Relaxed structures from a DFT study of BF3 adsorbed on bare Ir(111)

They can include metastable forms and reference structures, such as a clean host or a free molecule. Learned potentials proposed many of the starting structures, and made any amorphous part.

A slab (BF3Ir64), relaxed in r2SCAN+rVV10 with the first 32 atoms held:
68
Lattice="10.8437 0 0 -5.4218 9.3909 0 0 0 24" pbc="T T F"
Ir 0 1.565 5
Ir 2.711 1.565 5
Ir 5.422 1.565 5
Ir 8.133 1.565 5
Ir -1.355 3.913 5
Ir 1.355 3.913 5
Ir 4.066 3.913 5
Ir 6.777 3.913 5
Ir -2.711 6.261 5
Ir 0 6.261 5
Ir 2.711 6.261 5
Ir 5.422 6.261 5
Ir -4.066 8.608 5
Ir -1.355 8.608 5
Ir 1.355 8.608 5
Ir 4.066 8.608 5
Ir 1.355 0.783 7.213
Ir 4.066 0.783 7.213
Ir 6.777 0.783 7.213
Ir 9.488 0.783 7.213
Ir 0 3.13 7.213
Ir 2.711 3.13 7.213
Ir 5.422 3.13 7.213
Ir 8.133 3.13 7.213
Ir -1.355 5.478 7.213
Ir 1.355 5.478 7.213
Ir 4.066 5.478 7.213
Ir 6.777 5.478 7.213
Ir -2.711 7.826 7.213
Ir 0 7.826 7.213
Ir 2.711 7.826 7.213
Ir 5.422 7.826 7.213
Ir -1.35 2.344 9.392
Ir 1.361 2.345 9.393
Ir 4.072 2.345 9.393
Ir 6.783 2.345 9.393
Ir -2.705 4.692 9.394
Ir 0.005 4.692 9.395
Ir 2.716 4.692 9.393
Ir 5.427 4.692 9.393
Ir -4.061 7.04 9.391
Ir -1.35 7.04 9.394
Ir 1.362 7.04 9.391
Ir 4.072 7.04 9.392
Ir -5.416 9.388 9.392
Ir -2.705 9.388 9.393
Ir 0.006 9.388 9.393
Ir 2.717 9.388 9.392
Ir 0.005 1.562 11.564
Ir 2.716 1.562 11.564
Ir 5.427 1.562 11.564
Ir 8.138 1.562 11.564
Ir -1.35 3.907 11.565
Ir 1.362 3.909 11.565
Ir 4.072 3.91 11.564
Ir 6.781 3.909 11.565
Ir -2.708 6.259 11.565
Ir 0.008 6.259 11.565
Ir 2.716 6.258 11.564
Ir 5.427 6.257 11.564
Ir -4.061 8.606 11.564
Ir -1.35 8.607 11.565
Ir 1.361 8.606 11.564
Ir 4.072 8.605 11.564
B -1.345 5.479 14.731
F -1.343 4.164 14.761
F -2.485 6.135 14.761
F -0.207 6.138 14.757

A slab (BF3Ir64), relaxed in r2SCAN+rVV10 with the first 32 atoms held:
68
Lattice="10.8437 0 0 -5.4218 9.3909 0 0 0 24" pbc="T T F"
Ir 0 1.565 5
Ir 2.711 1.565 5
Ir 5.422 1.565 5
Ir 8.133 1.565 5
Ir -1.355 3.913 5
Ir 1.355 3.913 5
Ir 4.066 3.913 5
Ir 6.777 3.913 5
Ir -2.711 6.261 5
Ir 0 6.261 5
Ir 2.711 6.261 5
Ir 5.422 6.261 5
Ir -4.066 8.608 5
Ir -1.355 8.608 5
Ir 1.355 8.608 5
Ir 4.066 8.608 5
Ir 1.355 0.783 7.213
Ir 4.066 0.783 7.213
Ir 6.777 0.783 7.213
Ir 9.488 0.783 7.213
Ir 0 3.13 7.213
Ir 2.711 3.13 7.213
Ir 5.422 3.13 7.213
Ir 8.133 3.13 7.213
Ir -1.355 5.478 7.213
Ir 1.355 5.478 7.213
Ir 4.066 5.478 7.213
Ir 6.777 5.478 7.213
Ir -2.711 7.826 7.213
Ir 0 7.826 7.213
Ir 2.711 7.826 7.213
Ir 5.422 7.826 7.213
Ir -1.35 2.345 9.392
Ir 1.361 2.344 9.395
Ir 4.073 2.345 9.392
Ir 6.783 2.345 9.393
Ir -2.705 4.692 9.392
Ir 0.006 4.692 9.393
Ir 2.717 4.692 9.393
Ir 5.428 4.692 9.392
Ir -4.061 7.039 9.391
Ir -1.35 7.04 9.393
Ir 1.361 7.04 9.393
Ir 4.072 7.04 9.393
Ir -5.416 9.388 9.394
Ir -2.706 9.388 9.395
Ir 0.006 9.388 9.393
Ir 2.716 9.388 9.393
Ir 0.003 1.564 11.565
Ir 2.719 1.564 11.565
Ir 5.427 1.562 11.564
Ir 8.138 1.562 11.564
Ir -1.35 3.91 11.564
Ir 1.361 3.912 11.565
Ir 4.072 3.91 11.564
Ir 6.783 3.91 11.564
Ir -2.706 6.257 11.563
Ir 0.005 6.258 11.564
Ir 2.716 6.258 11.564
Ir 5.427 6.257 11.564
Ir -4.061 8.602 11.565
Ir -1.349 8.604 11.565
Ir 1.361 8.605 11.564
Ir 4.07 8.604 11.565
B 1.379 0.77 14.73
F 0.242 1.429 14.767
F 2.519 1.425 14.753
F -4.045 8.846 14.754

A slab (BF3Ir64), relaxed in r2SCAN+rVV10 with the first 32 atoms held:
68
Lattice="10.8437 0 0 -5.4218 9.3909 0 0 0 24" pbc="T T F"
Ir 0 1.565 5
Ir 2.711 1.565 5
Ir 5.422 1.565 5
Ir 8.133 1.565 5
Ir -1.355 3.913 5
Ir 1.355 3.913 5
Ir 4.066 3.913 5
Ir 6.777 3.913 5
Ir -2.711 6.261 5
Ir 0 6.261 5
Ir 2.711 6.261 5
Ir 5.422 6.261 5
Ir -4.066 8.608 5
Ir -1.355 8.608 5
Ir 1.355 8.608 5
Ir 4.066 8.608 5
Ir 1.355 0.783 7.213
Ir 4.066 0.783 7.213
Ir 6.777 0.783 7.213
Ir 9.488 0.783 7.213
Ir 0 3.13 7.213
Ir 2.711 3.13 7.213
Ir 5.422 3.13 7.213
Ir 8.133 3.13 7.213
Ir -1.355 5.478 7.213
Ir 1.355 5.478 7.213
Ir 4.066 5.478 7.213
Ir 6.777 5.478 7.213
Ir -2.711 7.826 7.213
Ir 0 7.826 7.213
Ir 2.711 7.826 7.213
Ir 5.422 7.826 7.213
Ir -1.35 2.344 9.392
Ir 1.361 2.345 9.393
Ir 4.072 2.345 9.393
Ir 6.783 2.344 9.393
Ir -2.705 4.692 9.394
Ir 0.005 4.692 9.395
Ir 2.716 4.692 9.393
Ir 5.427 4.692 9.393
Ir -4.061 7.04 9.391
Ir -1.35 7.04 9.394
Ir 1.362 7.04 9.391
Ir 4.072 7.04 9.392
Ir -5.416 9.388 9.392
Ir -2.705 9.388 9.393
Ir 0.006 9.388 9.393
Ir 2.717 9.388 9.392
Ir 0.005 1.562 11.564
Ir 2.716 1.562 11.564
Ir 5.427 1.562 11.564
Ir 8.138 1.562 11.564
Ir -1.35 3.907 11.565
Ir 1.362 3.909 11.565
Ir 4.072 3.91 11.564
Ir 6.781 3.909 11.565
Ir -2.708 6.259 11.565
Ir 0.008 6.259 11.565
Ir 2.716 6.258 11.564
Ir 5.427 6.257 11.564
Ir -4.061 8.606 11.564
Ir -1.35 8.607 11.565
Ir 1.361 8.606 11.564
Ir 4.072 8.605 11.564
B -1.343 5.473 14.734
F -1.362 4.159 14.762
F -2.472 6.147 14.762
F -0.195 6.114 14.761

A slab (BF3Ir64), relaxed in rev-vdW-DF2 with the first 32 atoms held:
68
Lattice="10.9141 0 0 -5.4571 9.4519 0 0 0 24.156" pbc="T T F"
Ir 0 1.575 5.033
Ir 2.729 1.575 5.033
Ir 5.457 1.575 5.033
Ir 8.186 1.575 5.033
Ir -1.364 3.938 5.033
Ir 1.364 3.938 5.033
Ir 4.092 3.938 5.033
Ir 6.821 3.938 5.033
Ir -2.729 6.302 5.033
Ir 0 6.302 5.033
Ir 2.729 6.302 5.033
Ir 5.457 6.302 5.033
Ir -4.092 8.664 5.033
Ir -1.364 8.664 5.033
Ir 1.364 8.664 5.033
Ir 4.092 8.664 5.033
Ir 1.364 0.788 7.26
Ir 4.092 0.788 7.26
Ir 6.821 0.788 7.26
Ir 9.55 0.788 7.26
Ir 0 3.15 7.26
Ir 2.729 3.15 7.26
Ir 5.457 3.15 7.26
Ir 8.186 3.15 7.26
Ir -1.364 5.514 7.26
Ir 1.364 5.514 7.26
Ir 4.092 5.514 7.26
Ir 6.821 5.514 7.26
Ir -2.729 7.877 7.26
Ir 0 7.877 7.26
Ir 2.729 7.877 7.26
Ir 5.457 7.877 7.26
Ir -1.36 2.36 9.453
Ir 1.369 2.36 9.454
Ir 4.098 2.36 9.454
Ir 6.826 2.36 9.454
Ir -2.724 4.723 9.454
Ir 0.005 4.723 9.454
Ir 2.733 4.723 9.454
Ir 5.462 4.723 9.454
Ir -4.088 7.087 9.453
Ir -1.359 7.086 9.454
Ir 1.369 7.087 9.453
Ir 4.098 7.086 9.453
Ir -5.452 9.449 9.454
Ir -2.724 9.449 9.454
Ir 0.005 9.449 9.454
Ir 2.733 9.449 9.454
Ir 0.004 1.573 11.64
Ir 2.732 1.573 11.64
Ir 5.461 1.573 11.64
Ir 8.189 1.573 11.64
Ir -1.36 3.935 11.64
Ir 1.369 3.936 11.64
Ir 4.097 3.936 11.64
Ir 6.825 3.936 11.64
Ir -2.726 6.3 11.64
Ir 0.005 6.3 11.64
Ir 2.732 6.299 11.639
Ir 5.461 6.299 11.639
Ir -4.089 8.662 11.639
Ir -1.36 8.663 11.64
Ir 1.368 8.662 11.639
Ir 4.097 8.662 11.64
B -1.333 5.496 15.039
F -1.333 4.172 15.056
F -2.48 6.157 15.057
F -0.187 6.158 15.056

A slab (BF3Ir64), relaxed in vdW-DF2 with the first 32 atoms held:
68
Lattice="11.2731 0 0 -5.6365 9.7628 0 0 0 24.9504" pbc="T T F"
Ir 0 1.627 5.198
Ir 2.818 1.627 5.198
Ir 5.637 1.627 5.198
Ir 8.455 1.627 5.198
Ir -1.409 4.068 5.198
Ir 1.409 4.068 5.198
Ir 4.227 4.068 5.198
Ir 7.045 4.068 5.198
Ir -2.818 6.509 5.198
Ir 0 6.509 5.198
Ir 2.818 6.509 5.198
Ir 5.637 6.509 5.198
Ir -4.227 8.949 5.198
Ir -1.409 8.949 5.198
Ir 1.409 8.949 5.198
Ir 4.227 8.949 5.198
Ir 1.409 0.814 7.499
Ir 4.227 0.814 7.499
Ir 7.045 0.814 7.499
Ir 9.864 0.814 7.499
Ir 0 3.254 7.499
Ir 2.818 3.254 7.499
Ir 5.637 3.254 7.499
Ir 8.455 3.254 7.499
Ir -1.409 5.695 7.499
Ir 1.409 5.695 7.499
Ir 4.227 5.695 7.499
Ir 7.045 5.695 7.499
Ir -2.818 8.136 7.499
Ir 0 8.136 7.499
Ir 2.818 8.136 7.499
Ir 5.637 8.136 7.499
Ir 0.001 -0.001 9.76
Ir 2.819 0 9.76
Ir 5.638 -0.001 9.76
Ir 8.456 -0.001 9.76
Ir -1.408 2.439 9.759
Ir 1.41 2.44 9.76
Ir 4.229 2.44 9.76
Ir 7.047 2.44 9.76
Ir -2.817 4.881 9.76
Ir 0.001 4.881 9.761
Ir 2.819 4.881 9.76
Ir 5.638 4.881 9.76
Ir -4.227 7.322 9.758
Ir -1.408 7.321 9.76
Ir 1.411 7.322 9.758
Ir 4.229 7.322 9.76
Ir 0.002 1.627 12.022
Ir 2.82 1.626 12.022
Ir 5.638 1.626 12.022
Ir 8.457 1.627 12.022
Ir -1.407 4.065 12.021
Ir 1.411 4.067 12.022
Ir 4.229 4.067 12.022
Ir 7.047 4.067 12.022
Ir -2.819 6.509 12.021
Ir 0.003 6.508 12.021
Ir 2.819 6.508 12.022
Ir 5.638 6.508 12.022
Ir -4.226 8.948 12.022
Ir -1.407 8.949 12.022
Ir 1.411 8.948 12.022
Ir 4.229 8.948 12.022
F -1.42 4.342 15.575
B -1.418 5.673 15.57
F -2.569 6.34 15.579
F -0.264 6.336 15.588
